Relaxed structures from a DFT study of an O vacancy near the interface of HfO2/SiO2 on Si(001)

They can include metastable forms and reference structures, such as a clean host or a free molecule. Learned potentials proposed many of the starting structures, and made any amorphous part.

A periodic cell (H4Hf33O129Si122, charge +2), relaxed in r2SCAN:
288
Lattice="10.8885 0 0 0 10.8885 0 1.0762 -0.3654 37.9438" pbc="T T T"
Si 4.144 3.769 0.182
O 8.35 8.132 0.186
Si 9.516 9.267 0.224
Si 1.635 1.789 0.284
Si 2.061 7.039 0.34
Si 4.152 9.385 0.378
Si 7.201 7.033 0.51
Si 7.697 1.848 0.586
Si 9.313 3.668 0.613
Si 2.869 0.085 1.53
Si 0.307 8.155 1.512
Si 5.748 2.726 1.603
Si 3.141 5.433 1.625
Si 8.592 0.025 1.716
Si 0.228 2.804 1.831
Si 8.347 5.434 1.777
Si 5.673 8.253 1.774
Si 4.326 1.36 2.933
Si 1.589 9.56 2.945
Si 1.677 4.185 3.037
Si 9.841 6.821 2.971
Si 7.108 9.61 3.044
Si 6.982 4.101 3.105
Si 4.398 6.793 3.087
Si 9.895 1.32 3.164
Si 2.966 8.196 4.341
Si 5.688 0.04 4.376
Si 3.012 2.745 4.353
Si 8.422 2.717 4.399
Si 0.289 5.506 4.4
Si 8.47 8.186 4.36
Si 0.337 -0.04 4.477
Si 5.707 5.466 4.501
Si 9.804 4.104 5.734
Si 4.342 9.54 5.731
Si 1.682 1.383 5.766
Si 7.045 1.385 5.753
Si 4.321 4.09 5.781
Si 7.118 6.84 5.772
Si 1.623 6.866 5.752
Si 9.801 9.518 5.776
Si 3.016 0.02 7.143
Si 8.417 0.01 7.097
Si 0.274 2.736 7.109
Si 5.703 2.744 7.128
Si 2.966 5.484 7.11
Si 8.457 5.456 7.138
Si 5.718 8.19 7.118
Si 0.263 8.173 7.15
Si 4.375 1.385 8.503
Si 9.772 1.373 8.456
Si 1.616 4.125 8.467
Si 7.062 4.097 8.482
Si 4.348 6.816 8.473
Si 9.797 6.818 8.515
Si 1.627 9.54 8.483
Si 7.08 9.553 8.48
Si 11.107 -0.013 9.822
Si 8.401 2.714 9.848
Si 3.006 2.79 9.823
Si 5.745 0.028 9.86
Si 11.149 5.45 9.872
Si 5.702 5.453 9.856
Si 3.002 8.186 9.85
Si 8.417 8.181 9.868
Si 1.612 1.387 11.061
Si 9.733 4.096 11.184
Si 1.632 6.826 11.205
Si 7.036 6.826 11.216
Si 4.403 9.54 11.188
Si 7.075 1.362 11.277
Si 4.366 4.108 11.261
Si 9.752 9.542 11.255
Si 3.011 0.092 12.408
Si 11.106 2.661 12.435
Si 3.007 5.517 12.602
Si 8.384 5.466 12.584
Si 5.723 8.188 12.638
Si 11.151 8.172 12.579
Si 8.371 -0.039 12.696
Si 5.721 2.731 12.659
Si 1.567 4.051 13.708
Si 1.71 9.605 13.738
Si 4.322 1.317 13.938
Si 9.825 1.326 13.917
Si 9.775 6.82 13.939
Si 7.052 4.123 14.027
Si 4.286 6.927 14.043
Si 7.039 9.488 14.159
Si 2.653 2.524 15.077
Si 10.98 5.184 15.093
Si 0.591 0.178 15.169
Si 8.764 2.962 15.203
Si 3.308 8.777 15.24
Si 5.876 5.766 15.324
Si 5.133 10.409 15.258
Si 8.275 7.849 15.477
O 1.602 1.385 15.597
O 9.885 4.077 15.672
O 7.092 6.764 15.753
H 0.883 5.808 16.174
O 3.057 3.347 16.411
O 8.201 2.18 16.516
O 11.223 10.233 16.554
H 5.419 -0.045 16.654
O 5.122 5.421 16.721
O 2.507 8.645 16.69
O 8.931 8.107 16.959
Si 1.299 9.353 17.548
O 6.476 3.549 17.851
Si 7.858 2.717 18.012
Si 2.589 3.389 17.966
O 10.038 5.915 17.975
O 1.066 3.984 18.083
Si 5.318 4.645 18.123
Si 9.798 7.502 18.208
O 11.238 8.241 18.232
O 9.218 3.48 18.498
O 2.678 1.9 18.558
O 3.83 4.216 18.634
Si 10.497 4.501 18.654
O 1.977 10.265 18.692
O 7.434 1.512 18.971
O 5.955 5.558 19.295
Si 2.066 0.769 19.524
O 9.007 7.731 19.631
O 11.449 1.285 19.876
O 6.655 10.076 19.977
O 10.707 4.759 20.223
Si 7.523 0.548 20.255
O 9.121 0.263 20.428
Si 6.362 5.181 20.82
O 2.928 0.592 20.872
Si 10.385 1.037 21.044
O 7.807 4.529 21.102
Si 9.178 7.989 21.23
Hf 5.976 8.805 21.304
O 5.257 4.15 21.445
O 6.347 6.656 21.517
O 7.069 1.21 21.649
O 10.337 8.963 21.592
O 3.232 5.755 21.675
Hf 9.697 4.469 21.832
O 10.015 2.419 21.892
O 4.13 8.231 21.913
O 7.828 8.565 22.046
O 9.302 6.583 22.09
O 1.529 7.7 22.148
O 2.815 3.145 22.174
Si 3.862 4.36 22.204
O 11.05 0.29 22.323
Si 2.989 7.181 22.379
O 5.38 10.275 22.572
Hf 3.116 1.04 22.789
Hf 0.673 9.236 23.119
O 11.262 4.817 23.156
Hf 7.547 6.631 23.332
O 2.563 9.96 23.292
Hf 6.552 0.855 23.531
O 4.874 1.96 23.579
O 1.565 1.819 23.752
O 6.437 5.006 23.848
Hf 10.407 1.55 23.938
O 3.813 4.588 23.866
O 8.379 1.992 24.012
O 8.827 4.863 23.953
O 3.311 7.194 24.058
O 5.85 7.606 24.056
Hf 4.418 9.187 24.117
Hf 1.812 3.831 24.184
Hf 10.391 6.036 24.734
O 11.428 7.828 24.657
O 10.591 10.608 24.717
O 8.683 7.448 24.796
O 6.189 10.15 24.89
Hf 7.476 3.609 25.026
Hf 5.002 5.923 25.002
O 3.691 0.346 25.061
O 10.958 3.067 25.265
O 1.334 5.479 25.482
O 6.547 1.676 25.552
Hf 4.505 2.213 25.713
O 2.678 3.018 25.92
O 5.553 4.015 25.962
Hf 2.125 7.314 26.003
O 3.681 8.773 26.021
O 6.64 6.29 26.361
O 3.72 6.01 26.534
O 8.566 9.757 26.525
O 9.728 5.985 26.608
Hf 6.796 -0.237 26.747
O 1.409 0.773 26.848
Hf 8.252 7.584 26.787
Hf 10.489 10.417 26.756
O 7.941 3.765 26.933
O 1.246 9.116 26.855
Hf 2.989 10.483 26.881
O 9.873 1.441 27.047
Hf 0.903 2.717 27.158
O 4.629 0.926 27.37
O 6.428 8.852 27.584
Hf 6.451 4.931 27.913
O 9.939 7.932 28.012
O 1.898 6.892 28.073
O 7.205 1.124 28.213
O 10.342 3.905 28.207
Hf 8.819 2.495 28.362
O 2.192 3.787 28.351
O 4.848 3.697 28.51
Hf 3.335 5.465 28.512
O 7.98 6.165 28.573
Hf 9.912 5.854 28.736
O 2.757 9.707 28.838
O 5.157 6.42 28.89
Hf 11.702 8.502 28.945
O 10.591 10.315 28.852
Hf 5.523 1.859 29.213
O 0.893 1.877 29.341
O 7.229 3.448 29.428
Hf 5.67 8.383 29.401
O 5.301 10.513 29.705
O 3.659 1.526 29.952
O 11.017 6.954 30.118
Hf 2.293 2.982 30.241
O 9.24 1.878 30.273
O 2.812 5.091 30.417
O 7.297 8.279 30.373
Hf 10.87 0.49 30.513
Hf 3.465 10.367 30.539
O 9.474 4.666 30.73
O 0.988 9.37 30.849
O 4.318 8.515 30.952
O 5.817 2.418 31.303
Hf 7.868 3.223 31.371
O 1.888 0.891 31.626
O 0.964 3.666 31.74
Si 7.651 8.397 31.94
Si 10.495 4.536 31.962
O 6.971 4.883 32.119
Hf 11.11 7.889 32.09
O 9.877 -0.042 32.171
O 3.516 3.415 32.161
O 9.112 7.828 32.177
O 2.313 7.211 32.272
O 7.413 9.923 32.431
Hf 2.458 5.186 32.486
O 7.857 1.661 32.643
Si 4.801 2.553 32.574
O 11.152 5.837 32.633
O 6.442 7.573 32.745
O 3.082 9.874 32.799
Si 8.459 0.196 32.862
Si 2.635 0.527 33.049
O 4.158 1.144 33.045
O 4.625 5.956 32.974
Hf 3.939 7.99 32.982
O 9.53 3.696 33.053
Si 6.27 5.945 33.079
O 5.553 3.184 33.913
O 11.141 8.69 33.917
O 1.755 0.949 34.31
O 8.587 0.051 34.515
O 2.315 5.134 34.457
O 7.031 5.836 34.541
Si 9.501 3.48 34.678
O 3.28 7.59 34.83
O 8.035 2.715 35.14
O 10.646 2.448 35.162
O 9.157 7.496 35.229
Si 6.239 2.813 35.302
Si 10.69 8.118 35.339
O 9.376 4.9 35.376
Si 2.328 6.413 35.447
Si 1.37 2.035 35.474
Si 8.311 6.152 35.504
Si 7.924 0.996 35.584
O 6.301 1.204 35.601
O 11.695 6.915 35.744
O 5.84 3.685 36.579
O 10.79 9.222 36.566
O 1.76 1.241 36.87
O 2.817 5.882 36.906
O 8.568 0.843 37.008
O 7.715 6.134 37.01
H 5.914 9.563 37.116
H 10.865 3.728 37.218
O 3.965 2.399 37.785
O 4.175 7.859 37.845

A periodic cell (H4Hf33O129Si122), relaxed in r2SCAN:
288
Lattice="10.8885 0 0 0 10.8885 0 1.0762 -0.3654 37.9438" pbc="T T T"
Si 1.636 1.764 0.238
Si 4.15 3.77 0.193
O 8.364 8.125 0.188
Si 9.507 9.287 0.233
Si 2.08 7.069 0.358
Si 4.176 9.41 0.416
Si 7.215 7.026 0.518
Si 7.702 1.858 0.59
Si 9.323 3.664 0.599
Si 2.872 0.107 1.535
Si 0.314 8.177 1.51
Si 5.759 2.738 1.609
Si 3.144 5.439 1.625
Si 8.589 0.034 1.725
Si 0.241 2.788 1.798
Si 8.363 5.425 1.774
Si 5.691 8.248 1.781
Si 4.338 1.367 2.942
Si 1.673 4.177 3.026
Si 9.852 6.826 2.97
Si 1.606 9.569 2.952
Si 6.995 4.105 3.115
Si 4.406 6.793 3.094
Si 7.117 9.61 3.058
Si 9.908 1.33 3.161
Si 3.018 2.752 4.347
Si 2.973 8.197 4.341
Si 5.695 0.046 4.378
Si 8.434 2.718 4.4
Si 0.298 5.506 4.391
Si 8.483 8.188 4.361
Si 0.346 -0.033 4.474
Si 5.717 5.468 4.504
Si 9.813 4.108 5.737
Si 4.35 9.542 5.736
Si 1.691 1.389 5.767
Si 7.057 1.387 5.759
Si 4.326 4.093 5.785
Si 7.128 6.844 5.777
Si 1.631 6.864 5.753
Si 9.812 9.523 5.779
Si 3.022 0.024 7.139
Si 8.428 0.013 7.096
Si 0.283 2.74 7.106
Si 5.71 2.745 7.124
Si 2.973 5.486 7.109
Si 8.466 5.459 7.136
Si 0.272 8.174 7.146
Si 5.726 8.194 7.115
Si 4.383 1.388 8.505
Si 9.782 1.376 8.459
Si 1.624 4.129 8.471
Si 7.068 4.098 8.483
Si 4.355 6.819 8.476
Si 9.807 6.82 8.518
Si 1.635 9.541 8.485
Si 7.089 9.557 8.483
Si 11.115 -0.011 9.817
Si 8.408 2.717 9.84
Si 3.014 2.792 9.818
Si 5.708 5.455 9.849
Si 3.009 8.189 9.846
Si 5.754 0.031 9.855
Si 11.156 5.452 9.869
Si 8.424 8.185 9.863
Si 1.618 1.392 11.064
Si 9.739 4.096 11.187
Si 1.639 6.828 11.208
Si 7.043 6.827 11.216
Si 4.408 9.547 11.19
Si 7.082 1.367 11.276
Si 4.372 4.112 11.261
Si 9.76 9.544 11.257
Si 3.018 0.095 12.399
Si 11.111 2.664 12.426
Si 3.014 5.518 12.598
Si 8.39 5.469 12.573
Si 5.728 8.189 12.626
Si 11.158 8.176 12.573
Si 8.378 -0.034 12.689
Si 5.727 2.733 12.652
Si 1.573 4.048 13.71
Si 1.715 9.614 13.74
Si 4.326 1.322 13.935
Si 9.829 1.333 13.922
Si 9.779 6.822 13.938
Si 7.058 4.128 14.027
Si 4.296 6.927 14.043
Si 7.044 9.489 14.154
Si 2.659 2.521 15.069
Si 10.98 5.184 15.08
Si 0.596 0.185 15.158
Si 8.767 2.97 15.192
Si 3.315 8.779 15.226
Si 5.135 10.406 15.245
Si 5.885 5.77 15.311
Si 8.275 7.851 15.462
O 1.61 1.385 15.611
O 9.887 4.083 15.686
O 7.095 6.767 15.769
H 0.88 5.806 16.166
O 3.064 3.34 16.414
O 8.205 2.19 16.517
H 5.414 -0.052 16.645
O 11.224 10.244 16.555
O 5.132 5.417 16.717
O 2.516 8.654 16.69
O 8.933 8.111 16.955
Si 1.304 9.362 17.535
O 6.478 3.548 17.876
Si 7.865 2.72 18.009
Si 2.593 3.391 17.962
O 10.042 5.922 17.989
O 1.07 3.986 18.093
Si 5.319 4.65 18.118
Si 9.802 7.513 18.199
O 11.243 8.25 18.231
O 9.221 3.484 18.51
O 2.68 1.908 18.576
O 3.832 4.221 18.636
Si 10.501 4.505 18.654
O 1.976 10.268 18.696
O 7.448 1.51 18.973
O 5.949 5.565 19.298
Si 2.064 0.77 19.527
O 9.013 7.744 19.629
O 11.445 1.283 19.885
O 6.652 10.08 19.985
O 10.708 4.757 20.228
Si 7.522 0.552 20.259
O 9.118 0.26 20.446
Si 6.36 5.185 20.819
O 2.921 0.592 20.881
Si 10.384 1.038 21.054
O 7.803 4.532 21.105
Si 9.177 7.992 21.228
Hf 5.973 8.808 21.312
O 5.253 4.157 21.449
O 6.346 6.661 21.518
O 10.335 8.963 21.605
O 7.062 1.216 21.651
O 3.226 5.76 21.677
Hf 9.696 4.471 21.834
O 10.014 2.421 21.9
O 4.125 8.234 21.903
O 7.828 8.568 22.047
O 9.297 6.584 22.086
O 2.815 3.147 22.178
Si 3.858 4.366 22.208
O 1.525 7.702 22.155
O 11.047 0.291 22.333
Si 2.987 7.187 22.382
O 5.374 10.28 22.577
Hf 3.115 1.041 22.797
Hf 0.669 9.238 23.132
O 11.26 4.818 23.16
Hf 7.547 6.634 23.335
O 2.561 9.96 23.297
Hf 6.549 0.861 23.537
O 4.872 1.964 23.584
O 1.563 1.82 23.755
O 6.436 5.011 23.845
O 3.808 4.597 23.867
Hf 10.405 1.55 23.953
O 8.377 1.994 24.014
O 8.825 4.867 23.956
O 3.314 7.203 24.059
O 5.849 7.614 24.054
Hf 4.416 9.196 24.13
Hf 1.81 3.832 24.194
Hf 10.389 6.037 24.744
O 11.427 7.828 24.664
O 10.587 10.606 24.723
O 8.683 7.452 24.797
O 6.192 10.156 24.891
Hf 7.472 3.613 25.033
Hf 5.003 5.927 25.006
O 3.692 0.344 25.062
O 10.958 3.068 25.269
O 1.335 5.481 25.485
O 6.547 1.68 25.554
Hf 4.504 2.207 25.727
O 2.679 3.016 25.92
O 5.55 4.014 25.953
Hf 2.127 7.313 26.017
O 3.682 8.775 26.03
O 6.643 6.285 26.353
O 3.721 6.012 26.532
O 8.561 9.762 26.529
O 9.726 5.987 26.611
Hf 6.79 -0.233 26.757
O 1.408 0.772 26.837
Hf 8.251 7.586 26.794
Hf 10.484 10.418 26.773
O 7.941 3.765 26.935
O 1.245 9.115 26.859
Hf 2.982 10.479 26.901
O 9.868 1.443 27.05
Hf 0.9 2.714 27.178
O 4.637 0.911 27.368
O 6.423 8.851 27.573
Hf 6.451 4.927 27.919
O 9.933 7.936 28.015
O 1.911 6.902 28.078
O 7.208 1.128 28.213
O 10.34 3.91 28.202
O 2.194 3.787 28.347
Hf 8.822 2.495 28.384
O 4.85 3.693 28.496
Hf 3.336 5.462 28.53
O 7.972 6.177 28.569
Hf 9.903 5.85 28.754
O 5.167 6.413 28.883
O 2.742 9.729 28.853
O 10.593 10.319 28.851
Hf 11.696 8.5 28.959
Hf 5.529 1.863 29.233
O 0.881 1.878 29.322
O 7.227 3.45 29.431
Hf 5.674 8.379 29.402
O 5.321 10.525 29.711
O 3.653 1.533 29.927
O 11.018 6.939 30.108
Hf 2.28 2.98 30.248
O 9.242 1.885 30.279
O 2.808 5.088 30.413
O 7.305 8.284 30.364
Hf 10.875 0.484 30.533
Hf 3.486 10.384 30.555
O 9.461 4.675 30.708
O 4.314 8.5 30.911
O 0.942 9.355 30.854
O 5.796 2.42 31.303
Hf 7.854 3.221 31.399
O 1.874 0.88 31.6
O 0.937 3.658 31.72
Si 7.646 8.386 31.938
Si 10.467 4.525 31.957
O 3.5 3.41 32.143
O 6.953 4.883 32.116
Hf 11.101 7.874 32.112
O 9.849 -0.054 32.154
O 9.101 7.802 32.167
O 2.302 7.195 32.255
O 7.404 9.906 32.434
Hf 2.43 5.164 32.517
O 7.829 1.64 32.625
Si 4.77 2.534 32.581
O 11.132 5.821 32.629
O 6.427 7.565 32.722
O 3.081 9.851 32.712
Si 8.444 0.184 32.874
O 4.122 1.11 32.99
O 9.482 3.695 33.022
O 4.616 5.951 32.979
Hf 3.929 7.977 32.963
Si 2.586 0.486 33.061
Si 6.259 5.941 33.088
O 5.532 3.156 33.909
O 11.113 8.688 33.913
O 1.695 0.766 34.322
O 2.324 5.273 34.443
O 8.566 0.043 34.516
O 7.021 5.851 34.543
Si 9.528 3.443 34.676
O 3.29 7.687 34.824
O 10.638 2.416 35.122
O 8.01 2.717 35.125
O 9.152 7.492 35.226
Si 6.221 2.798 35.308
O 9.37 4.894 35.33
Si 1.596 2.129 35.384
Si 10.667 8.151 35.357
Si 8.318 6.137 35.502
Si 2.344 6.511 35.466
Si 7.932 1.014 35.588
O 6.298 1.191 35.602
O 11.711 6.989 35.78
O 5.834 3.683 36.577
O 10.739 9.259 36.571
O 1.805 1.199 36.844
O 2.851 5.949 36.899
O 8.554 0.845 37.017
O 7.735 6.121 37.012
H 10.851 3.709 37.196
H 5.947 9.584 37.156
O 3.995 2.383 37.827
O 4.201 7.886 37.868

A periodic cell (H4Hf33O129Si122, charge -1, net moment 1 μB), relaxed in r2SCAN:
288
Lattice="10.8885 0 0 0 10.8885 0 1.0762 -0.3654 37.9438" pbc="T T T"
O 2.853 2.735 0.212
O 8.327 8.11 0.196
Si 4.056 3.836 0.255
Si 9.47 9.267 0.263
Si 1.582 1.733 0.378
Si 2.017 7.047 0.371
Si 4.113 9.385 0.413
Si 7.205 6.972 0.498
Si 7.554 1.801 0.556
Si 9.204 3.59 0.592
Si 0.256 8.147 1.539
Si 2.826 0.052 1.592
Si 5.696 2.769 1.628
Si 8.502 0.02 1.718
Si 3.058 5.457 1.697
Si 5.642 8.198 1.744
Si 0.11 2.756 1.841
Si 8.319 5.384 1.792
Si 4.285 1.371 2.956
Si 1.58 4.154 3.048
Si 9.797 6.793 2.993
Si 1.544 9.532 2.992
Si 7.047 9.574 3.046
Si 6.938 4.093 3.146
Si 4.352 6.801 3.122
Si 9.799 1.296 3.196
Si 5.638 0.028 4.377
Si 2.945 2.736 4.359
Si 8.36 2.704 4.437
Si 0.233 5.483 4.427
Si 2.923 8.187 4.38
Si 8.418 8.166 4.365
Si 5.658 5.461 4.523
Si 0.274 10.836 4.49
Si 1.625 1.373 5.782
Si 6.991 1.361 5.779
Si 4.263 4.077 5.794
Si 9.748 4.09 5.769
Si 1.579 6.842 5.777
Si 7.07 6.832 5.798
Si 4.297 9.541 5.759
Si 9.749 9.498 5.793
Si 8.373 -0.004 7.109
Si 0.228 2.727 7.125
Si 5.647 2.729 7.134
Si 2.922 5.469 7.127
Si 5.673 8.188 7.131
Si 2.965 0.017 7.156
Si 8.407 5.448 7.157
Si 0.217 8.157 7.159
Si 4.326 1.379 8.523
Si 9.729 1.361 8.472
Si 1.573 4.115 8.488
Si 7.01 4.082 8.494
Si 4.305 6.808 8.488
Si 9.755 6.807 8.535
Si 1.582 9.528 8.496
Si 7.039 9.545 8.501
Si 11.067 -0.021 9.824
Si 8.359 2.707 9.845
Si 2.965 2.784 9.831
Si 5.705 0.023 9.864
Si 5.659 5.445 9.856
Si 11.108 5.442 9.88
Si 2.963 8.18 9.851
Si 8.378 8.177 9.873
Si 1.572 1.38 11.07
Si 9.693 4.084 11.194
Si 1.595 6.821 11.215
Si 7 6.815 11.22
Si 4.365 9.534 11.197
Si 7.038 1.359 11.283
Si 4.327 4.104 11.27
Si 9.715 9.537 11.264
Si 2.977 0.086 12.396
Si 11.07 2.655 12.426
Si 2.975 5.514 12.601
Si 8.349 5.46 12.57
Si 5.689 8.181 12.626
Si 11.119 8.175 12.575
Si 8.34 -0.039 12.692
Si 5.687 2.729 12.652
Si 1.536 4.041 13.707
Si 1.678 9.61 13.745
Si 4.286 1.315 13.929
Si 9.795 1.327 13.926
Si 9.741 6.816 13.93
Si 7.022 4.121 14.028
Si 4.261 6.922 14.045
Si 7.011 9.482 14.152
Si 2.63 2.519 15.063
Si 10.945 5.182 15.069
Si 0.567 0.187 15.162
Si 8.738 2.97 15.186
Si 3.287 8.776 15.22
Si 5.101 10.401 15.234
Si 5.857 5.768 15.307
Si 8.248 7.847 15.456
O 1.577 1.392 15.618
O 9.853 4.085 15.687
O 7.068 6.765 15.773
H 0.846 5.809 16.153
O 3.058 3.338 16.405
O 8.186 2.193 16.52
H 5.377 -0.055 16.636
O 11.204 10.253 16.567
O 5.114 5.415 16.719
O 2.498 8.657 16.693
O 8.916 8.107 16.949
Si 1.291 9.368 17.536
O 6.478 3.561 17.893
Si 7.862 2.728 18.011
Si 2.593 3.391 17.952
O 10.032 5.925 17.992
O 1.069 3.987 18.083
Si 5.314 4.659 18.122
Si 9.79 7.517 18.191
O 11.23 8.254 18.23
O 9.225 3.483 18.511
O 2.681 1.908 18.568
O 3.828 4.22 18.637
Si 10.502 4.508 18.647
O 1.966 10.269 18.702
O 7.447 1.518 18.976
O 5.946 5.584 19.295
Si 2.069 0.774 19.526
O 9.009 7.76 19.625
O 0.567 1.296 19.89
O 6.664 10.09 19.993
O 10.726 4.763 20.22
Si 7.532 0.563 20.262
O 9.129 0.276 20.445
Si 6.387 5.207 20.809
O 2.932 0.602 20.877
Si 10.392 1.054 21.057
O 7.83 4.549 21.083
Si 9.199 8.012 21.221
Hf 5.995 8.821 21.326
O 5.283 4.177 21.443
O 6.384 6.682 21.508
O 10.369 8.973 21.588
O 7.077 1.229 21.653
O 3.251 5.779 21.668
Hf 9.72 4.487 21.83
O 10.033 2.439 21.9
O 4.14 8.252 21.868
O 9.322 6.601 22.074
O 7.861 8.592 22.053
O 2.851 3.163 22.172
Si 3.887 4.387 22.197
O 1.545 7.712 22.162
O 11.047 0.301 22.337
Si 3.013 7.208 22.374
O 5.384 10.302 22.584
Hf 3.15 1.053 22.791
O 11.293 4.834 23.148
Hf 0.691 9.254 23.131
Hf 7.585 6.662 23.333
O 2.583 9.974 23.292
Hf 6.578 0.871 23.543
O 4.902 1.98 23.586
O 1.592 1.831 23.736
O 6.471 5.036 23.817
O 3.837 4.625 23.853
O 8.861 4.889 23.95
Hf 10.435 1.56 23.961
O 8.409 2.004 24.005
O 3.35 7.235 24.049
O 5.88 7.645 24.031
Hf 4.435 9.224 24.142
Hf 1.845 3.846 24.18
Hf 10.43 6.055 24.739
O 11.464 7.851 24.67
O 10.631 10.619 24.729
O 8.731 7.476 24.787
O 6.227 10.168 24.895
Hf 7.502 3.63 25.013
Hf 5.041 5.948 24.985
O 3.723 0.35 25.061
O 10.999 3.091 25.258
O 6.583 1.695 25.545
O 1.38 5.501 25.47
Hf 4.541 2.216 25.725
O 2.718 3.028 25.901
O 5.587 4.032 25.919
Hf 2.161 7.334 26.021
O 3.72 8.793 26.043
O 6.695 6.299 26.32
O 3.763 6.038 26.51
O 8.604 9.787 26.527
O 9.784 6.015 26.607
Hf 6.821 -0.222 26.764
O 1.458 0.79 26.834
Hf 8.299 7.607 26.789
Hf 10.525 10.44 26.789
O 7.993 3.784 26.903
O 1.287 9.136 26.878
Hf 3.02 10.49 26.928
O 9.919 1.47 27.032
Hf 0.937 2.73 27.166
O 4.699 0.905 27.349
O 6.49 8.845 27.566
Hf 6.51 4.941 27.891
O 9.973 7.958 28.024
O 1.963 6.928 28.079
O 7.268 1.159 28.188
O 10.387 3.936 28.191
O 2.234 3.815 28.317
Hf 8.877 2.519 28.386
O 4.904 3.699 28.437
Hf 3.385 5.484 28.507
O 8.014 6.204 28.543
Hf 9.946 5.868 28.761
O 5.223 6.417 28.855
O 2.774 9.767 28.894
O 10.619 10.346 28.859
Hf 0.833 8.524 28.985
Hf 5.597 1.91 29.202
O 0.909 1.885 29.313
O 7.296 3.494 29.401
Hf 5.756 8.359 29.399
O 5.423 10.526 29.673
O 3.714 1.542 29.861
O 11.072 6.936 30.107
Hf 2.331 2.981 30.199
O 9.279 1.904 30.27
O 2.914 5.103 30.39
O 7.371 8.226 30.373
Hf 10.891 0.497 30.572
Hf 3.629 10.415 30.554
O 9.511 4.702 30.707
O 4.402 8.514 30.905
O 0.875 9.36 30.883
O 5.834 2.534 31.221
Hf 7.911 3.249 31.416
O 1.906 0.864 31.577
O 1.013 3.699 31.634
Si 10.538 4.525 31.936
Si 7.688 8.389 31.952
O 3.457 3.346 32.084
O 7.032 4.912 32.111
Hf 11.139 7.872 32.148
O 9.862 0.066 32.23
O 2.368 7.199 32.242
O 9.145 7.81 32.201
O 7.446 9.927 32.356
Si 4.801 2.557 32.494
Hf 2.49 5.169 32.475
O 7.785 1.673 32.592
O 11.21 5.818 32.62
O 4.253 1.022 32.686
O 6.46 7.577 32.739
O 3.107 9.818 32.714
Si 8.411 0.23 32.917
Si 2.708 0.482 32.977
O 9.668 3.624 33.009
O 4.678 5.936 32.953
Hf 4.006 7.958 32.963
Si 6.326 5.934 33.11
O 5.355 3.179 33.877
O 11.158 8.72 33.933
O 2.008 0.918 34.309
O 2.4 5.206 34.427
O 8.365 0.069 34.539
O 7.119 5.871 34.53
Si 9.909 3.458 34.691
O 3.367 7.623 34.816
O 11.389 2.877 35.009
O 8.686 2.567 35.217
O 9.578 4.945 35.232
O 9.207 7.492 35.251
Si 2.045 2.171 35.418
Si 5.006 2.567 35.412
Si 2.399 6.457 35.45
Si 10.713 8.144 35.369
O 6.241 1.444 35.525
Si 8.435 6.08 35.474
Si 7.848 1.22 35.556
O 11.775 6.976 35.726
O 5.41 3.693 36.584
O 10.793 9.225 36.608
O 1.911 1.336 36.854
O 2.838 5.899 36.91
O 8.268 0.773 37.044
O 7.843 6.002 36.985
H 10.761 3.644 37.202
H 5.849 9.589 37.151
O 4.116 7.877 37.869
